Relaxed structures from a DFT study of an interstitial O2 molecule in amorphous In-Ga oxide (In:Ga = 1:1)

They can include metastable forms and reference structures, such as a clean host or a free molecule. Learned potentials proposed many of the starting structures, and made any amorphous part.

A periodic cell (Ga36In36O110, net moment 2 μB), relaxed in r2SCAN:
182
Lattice="13.2648 0 0 0 13.2648 0 0 0 13.2648" pbc="T T T"
In 3.811 0.275 0.119
Ga 6.931 3.2 0.327
In 3.3 3.396 0.292
O 8.055 4.705 0.284
O 1.196 3.741 0.438
O 7.667 11.939 0.662
O 8.069 1.859 0.818
Ga 7.041 6.164 0.784
O 11.874 8.245 0.916
In 7.545 9.705 0.857
O 9.613 9.87 0.934
In 12.671 2.552 0.954
O 8.104 7.667 0.979
O 5.302 3.227 1.112
In 4.158 10.031 1.322
O 10.568 2.742 1.439
O 3.333 5.204 1.424
Ga 10.459 11.481 1.363
O 4.523 12.062 1.377
O 2.846 1.55 1.457
In 0.602 8.459 1.521
O 4.102 8.007 1.553
O 1.903 10.164 1.631
In 0.775 12.13 1.592
O 10.285 5.527 1.705
Ga 6.303 12.178 1.89
O 13.108 0.736 1.985
In 10.083 7.748 1.958
O 9.927 13.043 2.177
O 12.115 11.385 2.325
In 1.446 4.815 2.464
O 6.412 5.795 2.502
O 0.721 6.72 2.56
O 6.642 10.491 2.602
O 13.021 3.627 2.742
O 6.464 0.465 2.799
In 8.406 1.163 2.77
Ga 10.263 3.973 2.815
In 4.865 4.246 2.902
Ga 2.46 1.74 3.227
In 11.568 0.3 3.34
O 2.873 3.514 3.43
O 10.496 9.466 3.353
O 1.605 12.16 3.535
In 4.262 7.598 3.571
O 4.196 9.88 3.566
O 8.92 2.967 3.73
O 0.226 9.217 3.685
O 9.016 7.377 3.821
Ga 7.27 6.664 3.883
In 2.163 10.147 3.904
Ga 12.057 10.338 3.93
O 5.893 2.982 4.318
O 3.515 0.859 4.438
O 10.969 4.502 4.435
O 4.295 5.642 4.36
O 6.156 8.008 4.376
In 5.535 0.908 4.621
O 1.016 1.637 4.617
In 0.406 7.164 4.588
O 2.467 7.942 4.631
In 6.062 10.166 4.618
O 11.338 1.82 4.699
O 8.854 0.473 4.804
In 12.807 3.415 4.789
O 1.145 5.171 4.824
Ga 9.628 9.076 4.893
O 12.377 12.152 4.855
Ga 0.763 13.038 4.894
O 7.756 5.419 5.161
In 9.903 6.019 5.323
O 11.755 7.079 5.31
O 6.119 12.262 5.299
Ga 9.572 2.125 5.382
O 8.194 10.168 5.432
Ga 2.898 5.171 5.461
Ga 6.861 3.88 5.582
O 11.387 9.857 5.725
O 2.267 10.139 5.983
In 8.095 12.25 6.06
In 2.627 1.617 6.239
O 7.901 2.597 6.415
O 9.526 7.984 6.448
Ga 2.573 8.316 6.517
O 1.669 13.028 6.495
O 2.691 3.701 6.601
O 5.853 9.405 6.707
O 4.675 1.565 6.81
O 3.391 6.541 6.76
O 12.825 3.863 6.927
O 0.822 7.751 6.906
O 5.689 4.381 7.012
In 11.69 11.468 6.951
In 11.636 8.108 7.096
O 9.91 5.195 7.24
Ga 2.178 11.421 7.234
O 10.252 2.34 7.281
In 7.78 8.831 7.274
O 9.77 12.32 7.307
O 12.134 0.16 7.386
In 5.247 6.354 7.591
Ga 1.207 3.765 7.781
Ga 11.147 3.92 7.758
O 3.919 11.703 7.782
O 7.212 6.861 7.853
O 6.978 12.241 7.949
Ga 4.963 3.022 7.994
Ga 4.834 10.121 7.999
In 5.264 0.026 8.115
O 3.395 8.931 8.106
O 0.553 11.24 8.119
Ga 10.498 0.675 8.206
O 1.466 1.988 8.242
Ga 8.116 2.391 8.276
Ga 8.596 5.75 8.471
Ga 0.838 6.814 8.508
O 11.49 9.732 8.535
O 12.286 6.804 8.588
O 1.714 5.22 8.847
O 8.378 10.072 8.767
In 0.188 0.181 8.902
O 6.35 2.098 8.871
O 8.8 0.834 9.031
O 8.371 4.013 9.202
Ga 8.306 12.121 9.252
O 3.856 3.478 9.431
O 9.58 7.002 9.419
O 11.373 4.187 9.546
O 4.191 0.827 9.642
O 4.776 6.151 9.64
Ga 9.971 9.918 9.63
In 0.032 9.999 9.742
O 11.589 1.039 9.794
O 5.181 9.904 9.796
O 1.409 7.969 9.851
Ga 3.269 5.141 10.017
O 10.006 11.741 9.985
In 2.429 1.994 10.233
In 3.261 9.012 10.231
O 1.655 0.099 10.289
In 11.363 6.151 10.324
O 3.955 11.945 10.601
O 12.815 11.866 10.716
O 7.528 5.907 10.842
In 5.487 1.801 10.899
O 0.681 3.032 10.904
O 1.819 10.371 10.882
O 7.286 11.689 10.891
In 11.78 2.78 11.006
Ga 8.103 4.179 11.086
Ga 8.734 7.397 11.078
O 7.069 8.315 11.111
O 0.004 5.982 11.229
Ga 5.815 6.87 11.164
O 9.682 9.056 11.221
Ga 6.39 10.047 11.184
O 12.507 8.76 11.255
In 11.032 12.872 11.431
Ga 1.256 12.034 11.474
Ga 0.658 7.637 11.572
O 4.175 7.828 11.575
O 6.708 3.187 11.73
O 2.698 5.038 11.77
O 4.159 11.725 11.788
O 9.635 3.433 11.93
O 3.601 1.991 12.045
O 10.108 6.361 12.031
O 9.129 0.423 12.075
Ga 0.725 4.498 12.056
Ga 7.505 12.872 12.368
O 5.87 0.481 12.474
O 11.545 1.387 12.622
O 12.038 4.154 12.72
In 11.118 9.432 12.655
O 5.624 6.128 12.879
O 5.818 9.953 12.978
O 11.335 11.499 12.993
Ga 9.708 1.872 13.146
O 1.619 7.711 13.077
O 1.825 12.569 13.111
Ga 10.257 4.877 13.196
In 3.553 6.729 13.25

A periodic cell (Ga36In36O110, net moment 2 μB), relaxed in HSE06:
182
Lattice="13.2648 0 0 0 13.2648 0 0 0 13.2648" pbc="T T T"
In 3.8 0.287 0.139
Ga 6.929 3.204 0.337
In 3.288 3.395 0.303
O 8.031 4.71 0.291
O 1.188 3.74 0.422
O 7.659 11.94 0.665
O 8.08 1.875 0.836
Ga 7.038 6.17 0.799
In 12.674 2.554 0.949
O 11.858 8.259 0.923
In 7.542 9.705 0.877
O 9.603 9.871 0.944
O 8.098 7.673 1.011
O 5.295 3.241 1.116
O 10.583 2.738 1.435
O 3.317 5.208 1.398
In 4.158 10.033 1.361
Ga 10.463 11.478 1.366
O 4.524 12.056 1.358
O 2.847 1.556 1.467
In 0.59 8.453 1.522
O 4.088 8.016 1.572
O 1.896 10.147 1.647
In 0.786 12.116 1.603
O 10.276 5.522 1.682
Ga 6.296 12.179 1.884
O 13.095 0.717 1.954
In 10.075 7.747 1.962
O 9.932 13.019 2.22
O 12.127 11.363 2.305
In 1.45 4.829 2.456
O 6.419 5.793 2.516
O 0.709 6.722 2.563
O 6.616 10.492 2.599
O 13.072 3.599 2.739
O 6.473 0.456 2.801
In 8.412 1.148 2.773
Ga 10.241 3.971 2.795
In 4.874 4.248 2.905
Ga 2.464 1.765 3.235
In 11.586 0.308 3.328
O 2.882 3.532 3.405
O 10.504 9.451 3.361
O 1.614 12.14 3.534
In 4.262 7.604 3.583
O 4.19 9.883 3.587
O 8.928 2.95 3.723
O 0.229 9.213 3.696
O 9.024 7.367 3.83
Ga 7.271 6.663 3.896
In 2.158 10.133 3.921
Ga 12.061 10.336 3.92
O 5.893 2.978 4.33
O 4.281 5.646 4.336
O 3.526 0.889 4.439
O 10.98 4.523 4.389
O 6.156 8.013 4.369
In 5.539 0.902 4.611
O 1.024 1.629 4.604
In 0.407 7.161 4.588
O 2.468 7.941 4.639
In 6.065 10.169 4.621
O 11.334 1.823 4.676
O 8.819 0.479 4.817
In 12.796 3.416 4.769
O 1.15 5.183 4.811
O 12.387 12.163 4.832
Ga 9.631 9.08 4.899
Ga 0.78 13.034 4.883
O 7.763 5.411 5.162
In 9.923 6.019 5.314
O 11.769 7.081 5.333
O 6.128 12.263 5.288
Ga 9.569 2.112 5.379
O 8.2 10.171 5.427
Ga 2.898 5.176 5.452
Ga 6.862 3.875 5.592
O 11.396 9.87 5.725
O 2.274 10.127 5.997
In 8.089 12.247 6.066
In 2.631 1.615 6.24
O 7.918 2.616 6.432
O 9.534 7.992 6.45
Ga 2.578 8.3 6.526
O 1.695 13.021 6.472
O 2.671 3.694 6.572
O 3.423 6.534 6.744
O 5.879 9.439 6.715
O 4.668 1.552 6.828
O 12.827 3.857 6.903
O 0.833 7.74 6.917
In 11.684 11.476 6.94
O 5.685 4.359 7.024
In 11.639 8.123 7.098
O 9.92 5.18 7.219
Ga 2.18 11.422 7.235
O 10.275 2.324 7.257
In 7.784 8.823 7.272
O 9.776 12.328 7.289
O 12.142 0.138 7.408
In 5.248 6.316 7.616
Ga 11.153 3.901 7.738
Ga 1.208 3.763 7.763
O 7.209 6.849 7.833
O 3.92 11.686 7.798
Ga 4.963 2.999 8.015
Ga 4.834 10.102 8.009
O 6.979 12.28 7.954
In 5.243 0.016 8.126
O 3.414 8.9 8.112
O 0.568 11.256 8.133
Ga 10.5 0.673 8.201
O 1.462 1.99 8.236
Ga 8.104 2.39 8.288
Ga 8.598 5.733 8.437
Ga 0.826 6.823 8.522
O 11.502 9.748 8.535
O 12.277 6.84 8.605
O 8.392 10.076 8.744
O 1.701 5.226 8.83
In 0.183 0.181 8.923
O 6.353 2.105 8.896
O 8.809 0.839 9.024
O 8.371 4.017 9.204
Ga 8.298 12.128 9.256
O 3.831 3.492 9.414
O 9.57 6.963 9.407
O 11.385 4.164 9.527
O 4.196 0.864 9.633
Ga 9.976 9.933 9.621
O 4.767 6.148 9.65
O 11.589 1.038 9.794
O 5.17 9.903 9.809
In 0.032 10.031 9.756
O 1.403 7.971 9.866
Ga 3.252 5.147 10.011
O 9.995 11.749 9.986
In 2.434 2.004 10.225
In 3.252 9.004 10.229
O 1.646 0.125 10.305
In 11.35 6.113 10.3
O 3.994 11.957 10.631
O 12.819 11.89 10.732
O 1.841 10.402 10.847
In 5.48 1.793 10.917
O 0.686 3.041 10.891
O 7.511 5.904 10.863
O 7.286 11.678 10.894
In 11.8 2.773 10.999
Ga 8.088 4.181 11.09
Ga 8.732 7.383 11.052
O 7.073 8.309 11.096
O 13.24 5.994 11.238
Ga 5.81 6.874 11.177
O 9.711 9.03 11.191
Ga 6.389 10.033 11.191
O 12.548 8.832 11.299
In 11.017 12.88 11.432
Ga 1.264 12.046 11.476
Ga 0.641 7.642 11.578
O 4.161 7.825 11.572
O 6.71 3.169 11.738
O 2.677 5.051 11.755
O 4.159 11.687 11.786
O 9.623 3.448 11.936
Ga 0.731 4.505 12.041
O 10.109 6.349 12.002
O 9.116 0.429 12.082
O 3.597 1.995 12.056
Ga 7.499 12.864 12.369
O 5.855 0.459 12.467
O 11.533 1.396 12.606
O 12.037 4.142 12.704
In 11.1 9.434 12.657
O 5.617 6.167 12.899
O 5.837 9.94 12.987
O 11.284 11.497 12.977
Ga 9.702 1.889 13.136
O 1.604 7.705 13.084
O 1.837 12.55 13.122
Ga 10.272 4.882 13.176
In 3.547 6.749 13.259

A periodic cell (Ga36In36O110, charge -1, net moment 1 μB), relaxed in r2SCAN:
182
Lattice="13.2648 0 0 0 13.2648 0 0 0 13.2648" pbc="T T T"
In 3.798 0.139 0.021
Ga 6.946 3.213 0.328
O 8.075 4.715 0.302
In 3.3 3.301 0.369
O 1.204 3.717 0.43
O 7.699 11.966 0.7
O 8.084 1.875 0.82
Ga 7.063 6.182 0.782
O 11.892 8.241 0.903
In 7.602 9.725 0.909
O 9.658 9.883 0.936
In 12.673 2.557 0.95
O 8.145 7.67 0.985
O 5.326 3.233 1.128
In 4.1 10.046 1.187
Ga 10.47 11.513 1.334
O 2.869 1.428 1.435
O 10.575 2.734 1.447
O 3.335 5.193 1.387
O 4.545 12.051 1.431
O 4.075 8.022 1.505
In 0.617 8.467 1.507
O 1.864 10.186 1.642
In 0.743 12.144 1.583
O 10.31 5.528 1.706
Ga 6.314 12.174 1.923
O 13.097 0.757 2.008
In 10.11 7.737 1.962
O 9.938 13.069 2.155
O 12.1 11.39 2.327
In 1.452 4.821 2.448
O 6.41 5.819 2.497
O 0.744 6.735 2.554
O 12.998 3.668 2.73
O 6.762 10.526 2.671
O 6.477 0.475 2.823
In 8.41 1.172 2.767
Ga 10.289 3.974 2.816
In 4.871 4.255 2.896
Ga 2.477 1.678 3.196
In 11.553 0.314 3.348
O 2.876 3.463 3.319
O 10.513 9.431 3.354
In 4.264 7.622 3.522
O 4.216 9.88 3.519
O 1.599 12.183 3.528
O 8.928 2.976 3.733
O 0.24 9.23 3.701
O 9.013 7.373 3.823
Ga 7.266 6.668 3.889
In 2.189 10.17 3.885
Ga 12.059 10.335 3.924
O 5.876 2.987 4.33
O 4.265 5.653 4.319
O 10.973 4.509 4.444
O 6.144 8.001 4.39
O 3.522 0.858 4.455
In 5.54 0.907 4.639
O 1.025 1.648 4.603
In 0.43 7.184 4.588
O 2.49 7.953 4.632
In 6.052 10.167 4.619
O 11.35 1.841 4.697
O 8.888 0.472 4.797
In 12.825 3.428 4.781
O 1.164 5.177 4.797
O 12.37 12.162 4.847
Ga 9.627 9.085 4.895
Ga 0.753 13.054 4.888
O 7.755 5.415 5.162
In 9.908 6.029 5.319
O 11.776 7.076 5.314
O 6.12 12.259 5.292
Ga 9.582 2.135 5.38
O 8.201 10.171 5.449
Ga 2.904 5.21 5.469
Ga 6.86 3.877 5.584
O 11.376 9.869 5.718
O 2.308 10.153 5.971
In 8.084 12.264 6.058
In 2.624 1.626 6.238
O 7.883 2.579 6.414
O 9.527 7.984 6.444
Ga 2.606 8.338 6.523
O 1.647 13.043 6.493
O 2.695 3.718 6.575
O 5.849 9.43 6.716
O 3.414 6.553 6.754
O 4.654 1.543 6.859
O 12.838 3.882 6.921
O 0.851 7.765 6.897
In 11.682 11.495 6.931
O 5.686 4.378 7.006
In 11.633 8.113 7.091
O 9.925 5.216 7.24
Ga 2.138 11.427 7.227
O 10.252 2.369 7.261
In 7.777 8.843 7.269
O 9.761 12.344 7.3
O 12.11 0.203 7.353
In 5.261 6.357 7.593
Ga 1.224 3.782 7.776
Ga 11.159 3.936 7.753
O 7.227 6.865 7.839
O 3.876 11.699 7.775
O 6.972 12.302 7.945
Ga 4.959 3.025 7.999
Ga 4.812 10.127 8.012
O 0.466 11.227 8.023
O 3.419 8.902 8.139
Ga 10.484 0.705 8.192
O 1.475 2.006 8.222
In 5.21 13.262 8.2
Ga 8.079 2.396 8.278
Ga 8.611 5.762 8.471
Ga 0.876 6.852 8.514
O 11.425 9.732 8.517
O 12.318 6.845 8.598
O 1.728 5.238 8.832
O 8.344 10.098 8.761
In 0.16 0.223 8.865
O 6.328 2.114 8.902
O 8.797 0.863 9.034
O 8.37 4.021 9.187
Ga 8.29 12.158 9.252
O 3.823 3.454 9.413
O 9.595 7.018 9.414
O 11.378 4.217 9.542
O 4.844 6.047 9.624
Ga 9.928 9.941 9.633
In 13.211 10.021 9.69
O 4.2 0.709 9.782
O 11.572 1.085 9.772
O 5.148 10.061 9.817
O 1.462 7.968 9.866
Ga 3.279 5.139 10.008
O 9.994 11.764 9.967
O 1.638 0.107 10.217
In 2.454 1.97 10.238
In 11.384 6.183 10.327
In 3.271 9.144 10.319
O 12.773 11.914 10.645
O 1.715 10.445 10.687
O 7.557 5.904 10.848
In 5.496 1.773 10.94
O 0.692 3.034 10.887
O 7.32 11.709 10.895
In 11.791 2.807 11.003
O 7.054 8.316 10.972
Ga 8.111 4.172 11.072
Ga 5.827 6.862 11.129
Ga 8.731 7.412 11.063
O 12.493 8.745 11.225
O 9.661 9.08 11.23
Ga 6.409 10.068 11.163
O 0.009 5.986 11.25
Ga 1.236 12.061 11.412
In 11.031 12.894 11.411
Ga 0.676 7.647 11.546
O 4.161 7.751 11.488
O 6.716 3.192 11.733
O 2.691 5.05 11.75
O 3.905 11.747 11.786
O 9.64 3.442 11.925
Ga 0.769 4.495 12.041
O 10.118 6.385 12.03
O 9.14 0.43 12.083
O 3.603 1.986 12.061
O 3.656 10.544 12.276
Ga 7.518 12.867 12.389
O 5.897 0.472 12.511
O 11.553 1.401 12.612
In 11.129 9.433 12.646
O 12.041 4.161 12.725
O 5.659 6.161 12.869
O 1.642 7.764 13.048
O 5.961 9.917 12.971
O 11.353 11.508 12.969
Ga 9.719 1.88 13.147
O 1.675 12.613 13.076
Ga 10.264 4.894 13.188
In 3.564 6.708 13.209

A periodic cell (Ga36In36O110, charge -1, net moment 1 μB), relaxed in HSE06:
182
Lattice="13.2648 0 0 0 13.2648 0 0 0 13.2648" pbc="T T T"
In 3.799 0.133 0.029
Ga 6.944 3.212 0.34
O 8.05 4.718 0.305
In 3.288 3.276 0.407
O 1.2 3.708 0.411
O 7.695 11.967 0.704
O 8.098 1.89 0.839
Ga 7.058 6.185 0.796
In 12.678 2.56 0.945
O 11.874 8.252 0.91
In 7.597 9.722 0.927
O 9.647 9.881 0.945
O 8.136 7.674 1.02
O 5.324 3.237 1.139
In 4.084 10.041 1.207
Ga 10.47 11.506 1.343
O 2.871 1.404 1.442
O 10.592 2.73 1.445
O 3.32 5.189 1.356
O 4.548 12.037 1.422
O 4.061 8.026 1.519
In 0.603 8.454 1.507
In 0.753 12.13 1.588
O 10.298 5.523 1.683
O 1.853 10.164 1.656
Ga 6.311 12.168 1.92
O 13.086 0.739 1.974
In 10.1 7.736 1.965
O 9.941 13.039 2.207
O 12.113 11.368 2.308
In 1.461 4.833 2.44
O 6.42 5.81 2.511
O 0.73 6.734 2.559
O 13.05 3.642 2.724
O 6.753 10.526 2.674
O 6.487 0.464 2.821
In 8.417 1.154 2.771
Ga 10.262 3.971 2.797
In 4.883 4.252 2.902
Ga 2.484 1.685 3.2
In 11.577 0.321 3.335
O 2.889 3.463 3.265
O 10.52 9.416 3.363
In 4.263 7.629 3.53
O 4.21 9.879 3.534
O 1.611 12.164 3.521
O 8.933 2.959 3.727
O 0.243 9.224 3.713
O 9.022 7.362 3.833
Ga 7.27 6.667 3.9
In 2.185 10.154 3.898
Ga 12.064 10.331 3.915
O 5.877 2.98 4.347
O 4.244 5.655 4.288
O 10.983 4.53 4.396
O 6.143 8.004 4.38
O 3.538 0.885 4.462
In 5.548 0.896 4.624
O 1.036 1.637 4.585
In 0.432 7.18 4.588
O 2.491 7.95 4.639
In 6.053 10.167 4.62
O 11.344 1.843 4.672
O 8.84 0.483 4.818
In 12.813 3.427 4.757
O 1.173 5.186 4.783
O 12.383 12.173 4.825
Ga 9.634 9.091 4.903
Ga 0.774 13.048 4.874
O 7.76 5.408 5.163
In 9.929 6.03 5.31
O 11.791 7.078 5.34
O 6.13 12.259 5.286
Ga 9.576 2.122 5.378
O 8.207 10.172 5.449
Ga 2.905 5.222 5.465
Ga 6.861 3.875 5.596
O 11.384 9.883 5.717
O 2.31 10.144 5.981
In 8.08 12.258 6.072
In 2.628 1.625 6.24
O 7.898 2.605 6.438
O 9.536 7.992 6.447
O 2.68 3.714 6.547
Ga 2.609 8.327 6.53
O 1.672 13.037 6.47
O 3.449 6.551 6.738
O 5.872 9.461 6.723
O 4.64 1.532 6.889
O 12.839 3.875 6.892
O 0.863 7.755 6.909
In 11.691 11.507 6.916
O 5.68 4.363 7.019
In 11.636 8.129 7.095
O 10.274 2.353 7.235
O 9.933 5.199 7.218
Ga 2.136 11.427 7.226
In 7.781 8.84 7.267
O 9.774 12.35 7.28
O 12.118 0.194 7.369
In 5.265 6.328 7.618
Ga 11.165 3.915 7.729
Ga 1.224 3.782 7.753
O 7.225 6.858 7.82
O 3.874 11.686 7.788
Ga 4.957 3.01 8.017
Ga 4.811 10.114 8.018
O 0.464 11.246 8.021
O 6.969 12.335 7.956
O 3.436 8.88 8.14
Ga 10.483 0.703 8.183
O 1.474 2.011 8.214
In 5.189 13.251 8.215
Ga 8.061 2.398 8.296
Ga 8.611 5.745 8.435
Ga 0.866 6.863 8.529
O 11.439 9.745 8.52
O 12.312 6.884 8.618
O 8.359 10.101 8.741
O 1.718 5.244 8.807
In 0.153 0.238 8.88
O 6.322 2.122 8.931
O 8.801 0.868 9.023
O 8.365 4.028 9.194
Ga 8.28 12.166 9.262
O 3.803 3.467 9.403
O 9.585 6.977 9.4
O 11.39 4.191 9.518
O 4.829 6.059 9.634
Ga 9.934 9.957 9.622
In 13.209 10.061 9.7
O 4.2 0.731 9.787
O 11.569 1.085 9.771
O 5.143 10.055 9.825
O 1.468 7.957 9.887
Ga 3.259 5.151 9.997
O 9.984 11.774 9.969
O 1.614 0.149 10.238
In 2.456 1.988 10.241
In 11.368 6.141 10.3
In 3.266 9.137 10.313
O 1.75 10.491 10.61
O 12.779 11.934 10.663
O 0.694 3.049 10.873
O 7.538 5.909 10.87
O 7.319 11.704 10.9
In 5.487 1.772 10.962
In 11.81 2.801 10.996
Ga 8.73 7.403 11.037
O 7.06 8.319 10.969
Ga 8.095 4.183 11.084
Ga 5.821 6.876 11.146
O 9.698 9.052 11.197
Ga 6.403 10.064 11.173
O 13.238 5.997 11.26
O 12.55 8.834 11.275
Ga 1.251 12.07 11.405
In 11.019 12.902 11.413
O 4.156 7.763 11.495
Ga 0.662 7.648 11.552
O 6.72 3.177 11.744
O 2.662 5.085 11.724
O 3.906 11.717 11.823
O 9.631 3.459 11.931
Ga 0.775 4.506 12.027
O 10.119 6.371 11.999
O 9.131 0.438 12.091
O 3.599 1.99 12.076
O 3.64 10.54 12.301
Ga 7.517 12.861 12.395
O 5.891 0.462 12.509
O 11.543 1.41 12.596
In 11.116 9.437 12.649
O 12.041 4.149 12.711
O 5.652 6.197 12.888
O 5.977 9.913 12.98
O 11.3 11.509 12.958
Ga 9.716 1.899 13.137
O 1.624 7.746 13.059
O 1.686 12.58 13.081
Ga 10.283 4.901 13.168
In 3.556 6.719 13.212

A periodic cell (Ga36In36O110, charge -2), relaxed in r2SCAN:
182
Lattice="13.2648 0 0 0 13.2648 0 0 0 13.2648" pbc="T T T"
In 3.815 0.269 0.162
Ga 6.957 3.178 0.343
In 3.312 3.394 0.31
O 8.087 4.673 0.303
O 1.205 3.729 0.47
O 7.643 11.931 0.69
O 8.087 1.832 0.838
Ga 7.08 6.145 0.779
In 3.897 10.012 0.781
O 8.122 7.661 0.922
O 11.909 8.259 0.895
In 7.53 9.704 0.851
O 9.62 9.846 0.939
In 12.693 2.526 0.968
O 5.328 3.239 1.121
O 4.481 11.957 1.324
O 10.588 2.744 1.428
O 3.343 5.195 1.449
Ga 10.469 11.441 1.412
O 4.093 8.084 1.494
O 2.935 1.587 1.558
In 0.619 8.464 1.569
O 10.303 5.514 1.706
O 1.866 10.182 1.695
In 0.826 12.12 1.671
In 10.098 7.755 1.928
Ga 6.236 12.102 1.91
O 13.129 0.721 2.016
O 9.942 13.013 2.222
O 12.137 11.371 2.359
In 1.447 4.821 2.482
O 6.47 5.778 2.497
O 0.68 6.711 2.599
O 6.765 10.49 2.651
O 6.411 0.434 2.775
In 8.38 1.091 2.782
O 13.071 3.57 2.769
Ga 10.247 3.955 2.816
In 4.894 4.268 2.901
Ga 2.48 1.765 3.318
O 10.568 9.41 3.345
In 11.597 0.293 3.368
O 2.891 3.549 3.537
In 4.297 7.685 3.529
O 1.617 12.123 3.648
O 8.905 2.935 3.706
O 4.241 9.862 3.712
O 9.051 7.353 3.805
O 0.284 9.219 3.757
Ga 7.3 6.647 3.895
In 2.244 10.143 4.05
Ga 12.1 10.319 3.958
O 4.297 5.691 4.295
O 5.875 2.993 4.355
O 10.969 4.491 4.43
O 6.201 7.99 4.378
O 3.538 0.848 4.496
In 0.457 7.158 4.641
In 6.115 10.167 4.622
In 5.562 0.907 4.652
O 1.031 1.584 4.699
O 11.322 1.839 4.686
O 2.495 7.923 4.655
O 8.856 0.478 4.826
In 12.819 3.399 4.817
O 1.125 5.133 4.822
Ga 9.685 9.082 4.898
O 12.381 12.157 4.871
Ga 0.794 12.984 5.031
O 7.784 5.393 5.167
In 9.932 6.023 5.326
O 6.17 12.277 5.268
Ga 9.554 2.147 5.378
Ga 2.921 5.045 5.372
O 11.811 7.051 5.371
O 8.291 10.196 5.423
Ga 6.819 3.908 5.638
O 11.376 9.862 5.734
In 8.093 12.249 6.08
O 2.246 10.028 6.179
In 2.663 1.517 6.33
O 7.854 2.589 6.432
O 9.558 7.957 6.437
O 2.684 3.614 6.578
Ga 2.652 8.191 6.559
O 1.697 12.936 6.649
O 3.312 6.344 6.719
O 6.024 9.526 6.679
O 4.695 1.517 6.906
In 11.621 11.556 6.9
O 12.842 3.847 6.958
O 0.882 7.719 7.01
O 5.66 4.421 7.053
In 11.676 8.087 7.142
O 12.071 0.345 7.263
O 10.21 2.416 7.274
O 9.926 5.231 7.261
In 7.845 8.806 7.286
O 9.742 12.357 7.374
Ga 2.112 11.255 7.531
O 4.005 11.628 7.566
In 5.137 6.468 7.667
Ga 1.246 3.743 7.786
Ga 11.16 3.955 7.778
O 7.183 6.86 7.865
Ga 4.885 10.075 7.943
Ga 4.984 3.025 8.018
O 3.897 8.463 8.025
O 0.156 11.366 7.963
O 7.036 12.345 7.966
Ga 10.512 0.76 8.204
In 5.209 13.182 8.215
O 1.48 1.963 8.279
Ga 8.087 2.392 8.294
Ga 8.579 5.762 8.474
O 12.339 6.743 8.624
Ga 0.899 6.785 8.611
O 11.454 9.614 8.584
In 0.19 0.189 8.747
O 8.385 10.068 8.788
O 6.336 2.099 8.937
O 1.743 5.154 8.909
O 8.849 0.895 9.086
O 8.357 4.024 9.205
O 2.096 10.466 9.24
Ga 8.369 12.149 9.239
O 9.584 6.986 9.444
O 3.837 3.347 9.466
O 11.378 4.171 9.577
O 4.871 5.926 9.686
Ga 9.971 9.881 9.661
In 0.067 10.028 9.652
O 4.184 0.584 9.828
O 11.636 0.998 9.797
O 5.176 10.125 9.769
O 1.559 7.884 9.959
O 10.042 11.71 9.997
Ga 3.302 5.037 10.064
In 3.336 9.11 10.226
O 1.544 0.023 10.283
In 2.433 1.866 10.277
In 11.394 6.15 10.358
O 12.801 11.725 10.817
In 5.478 1.739 10.926
O 0.714 2.996 10.949
O 7.562 5.882 10.921
O 7.358 11.702 10.881
In 11.824 2.746 11.011
O 7.06 8.297 10.997
Ga 8.113 4.14 11.09
Ga 8.743 7.386 11.104
Ga 6.435 10.065 11.097
Ga 5.832 6.82 11.151
O 12.558 8.752 11.199
O 0.032 5.988 11.282
O 9.685 9.043 11.273
In 11.049 12.845 11.434
O 4.184 7.728 11.482
Ga 0.714 7.659 11.62
Ga 1.18 12.07 11.595
O 6.732 3.126 11.747
O 2.736 4.97 11.82
O 9.649 3.401 11.933
O 1.587 10.259 11.961
O 9.139 0.396 12.1
O 3.605 1.972 12.089
Ga 0.746 4.486 12.078
O 10.134 6.341 12.052
O 3.071 10.334 12.068
Ga 7.507 12.84 12.386
O 5.84 0.401 12.495
O 11.564 1.36 12.629
In 11.193 9.463 12.629
O 12.057 4.124 12.726
O 5.649 6.117 12.897
O 5.859 9.968 12.878
O 11.318 11.513 13.037
Ga 9.723 1.847 13.153
Ga 10.277 4.845 13.202
In 3.586 6.709 13.241
O 1.621 7.597 13.166
O 1.788 12.78 13.175
